Relaxed surfaces of Zr6Sn2O (P4/mnc)

Miller indices refer to the conventional cell with roughly a = 6.2 Å, c = 9.6 Å. A slab's termination, or an adsorbate's site, needn't be the most stable one. Unless it was free, the lattice is the bulk crystal's, which may come from another functional.

A (001) slab (4 O, 8 Sn and 24 Zr atoms), relaxed in r2SCAN with the first 18 atoms held:
36
Lattice="6.1339 0 0 0 6.1339 0 0 0 31.8146" pbc="T T F"
Zr 0 0 12.301
Sn 3.067 0 12.311
Sn 0 3.067 12.311
Zr 3.067 3.067 12.321
Zr 4.441 1.292 14.712
Zr 1.292 1.692 14.712
O 3.067 3.067 14.712
Zr 4.842 4.441 14.712
Zr 1.692 4.842 14.712
Zr 0 0 17.122
Sn 3.067 0 17.112
Sn 0 3.067 17.112
Zr 3.067 3.067 17.103
O 0 0 19.513
Zr 4.358 1.374 19.513
Zr 1.374 1.775 19.513
Zr 4.759 4.358 19.513
Zr 1.775 4.759 19.513
Zr 0 0 7.632
Sn 3.067 0 7.616
Sn 0 3.067 7.616
Zr 3.067 3.067 7.595
O 0 0 9.858
Zr 4.444 1.475 9.941
Zr 1.475 1.69 9.941
Zr 4.658 4.444 9.941
Zr 1.69 4.658 9.941
Zr 0 0 21.871
Sn 3.067 0 21.923
Sn 0 3.067 21.923
Zr 3.067 3.067 21.946
Zr 4.567 1.463 24.151
Zr 1.463 1.567 24.151
Zr 4.671 4.567 24.151
Zr 1.567 4.671 24.151
O 3.067 3.067 24.523

A (101) slab (4 O, 8 Sn and 24 Zr atoms), relaxed in r2SCAN:
36
Lattice="6.1339 0 0 0 11.3947 0 0 0 25.3387" pbc="T T F"
O 2.774 2.483 7.959
Sn 3.099 9.91 8.455
Zr 0.968 1.669 8.616
Sn 6.015 4.605 8.845
Zr 1.485 7.37 8.812
Zr 0.054 10.018 8.801
Zr 4.087 1.292 8.963
Zr 2.894 4.321 8.951
Zr 4.478 7.195 9.031
Zr 1.935 0.084 11.033
Zr 0.22 2.843 11.332
Zr 1.58 5.743 11.344
Sn 0.057 8.431 11.347
Zr 3.119 8.467 11.365
Zr 5.065 11.288 11.39
Sn 3.312 2.82 11.513
Zr 4.62 5.593 11.587
O 3.286 10.564 12.511
O 0.219 4.715 12.828
Sn 0.245 1.065 13.826
Zr 1.553 9.686 13.751
Zr 1.998 3.991 13.948
Zr 3.287 1.041 14.007
Zr 0.052 6.812 13.973
Sn 3.124 6.848 13.992
Zr 4.647 9.536 13.994
Zr 5.002 3.8 14.305
Zr 1.411 8.084 16.308
Zr 1.02 2.592 16.375
Zr 5.961 10.958 16.388
Zr 3.121 5.261 16.537
Zr 4.552 7.909 16.526
Sn 2.948 10.674 16.494
Zr 4.035 2.215 16.723
Sn 0.032 5.369 16.884
O 5.841 1.401 17.38

A (110) slab (6 O, 12 Sn and 36 Zr atoms), relaxed in r2SCAN with the first 18 atoms held:
54
Lattice="8.6747 0 0 0 9.6029 0 0 0 26.1855" pbc="T T F"
Zr 2.227 0 11.837
Zr 2.11 4.801 11.837
O 0 0 12.121
Zr 0 2.391 12.121
Zr 4.337 2.41 12.121
O 4.337 4.801 12.121
Zr 0 7.212 12.121
Zr 4.337 7.193 12.121
Zr 6.447 0 12.404
Zr 6.565 4.801 12.404
Zr 4.054 0 14.231
Zr 0.284 4.801 14.231
Zr 0.284 0 14.348
Sn 2.169 2.401 14.29
Sn 6.506 2.401 14.29
Zr 4.054 4.801 14.348
Sn 2.169 7.202 14.29
Sn 6.506 7.202 14.29
O 4.301 0 7.493
O 0.037 4.801 7.493
Zr 6.545 0 7.703
Zr 6.467 4.801 7.703
Zr 4.342 2.309 7.877
Zr 8.67 2.492 7.877
Zr 8.67 7.11 7.877
Zr 4.342 7.294 7.877
Zr 2.14 0 7.992
Zr 2.197 4.801 7.992
Zr 8.477 0 9.889
Sn 2.169 2.401 9.911
Sn 6.506 2.401 9.922
Zr 4.535 4.801 9.889
Sn 2.169 7.202 9.911
Sn 6.506 7.202 9.922
Zr 4.545 0 9.959
Zr 8.467 4.801 9.959
Zr 6.642 0 16.26
Zr 6.37 4.801 16.26
Zr 0.021 2.405 16.444
Zr 4.317 2.396 16.444
Zr 0.021 7.197 16.444
Zr 4.317 7.207 16.444
O 4.371 0 16.466
O 8.641 4.801 16.466
Zr 2.105 0 16.664
Zr 2.232 4.801 16.664
Zr 4.481 0 18.598
Zr 8.532 0 18.609
Sn 6.506 2.401 18.626
Zr 4.48 4.801 18.609
Zr 8.531 4.801 18.598
Sn 6.506 7.202 18.626
Sn 2.169 2.401 18.678
Sn 2.169 7.202 18.678

A (100) slab (4 O, 8 Sn and 24 Zr atoms), relaxed in r2SCAN:
36
Lattice="6.1339 0 0 0 9.6029 0 0 0 27.5858" pbc="T T F"
Zr 1.07 0 7.723
Zr 3.993 0 8.132
Sn 5.933 2.333 9.167
Zr 2.791 2.623 9.241
O 3.011 4.801 9.181
Zr 2.791 6.98 9.241
Sn 5.933 7.269 9.167
Zr 1.703 0 10.528
Zr 1.304 4.801 10.717
Zr 4.446 4.801 10.839
Zr 4.643 0 10.911
O 0.368 0 12.237
Zr 0.249 2.403 12.262
Sn 3.297 2.395 12.253
Zr 0.249 7.2 12.262
Sn 3.297 7.208 12.253
Zr 1.969 4.801 13.67
Zr 2.033 0 13.755
Zr 5.1 4.801 13.831
Zr 5.036 0 13.916
Sn 0.23 2.407 15.333
Zr 3.316 2.398 15.324
O 3.435 4.801 15.349
Sn 0.23 7.196 15.333
Zr 3.316 7.205 15.324
Zr 1.379 0 16.746
Zr 1.576 4.801 16.674
Zr 4.371 0 16.869
Zr 4.77 4.801 17.057
Zr 5.858 2.179 18.345
Zr 5.858 7.424 18.345
O 6.078 0 18.405
Sn 2.866 2.468 18.419
Sn 2.866 7.135 18.419
Zr 0.926 4.801 19.453
Zr 4.137 4.801 19.863
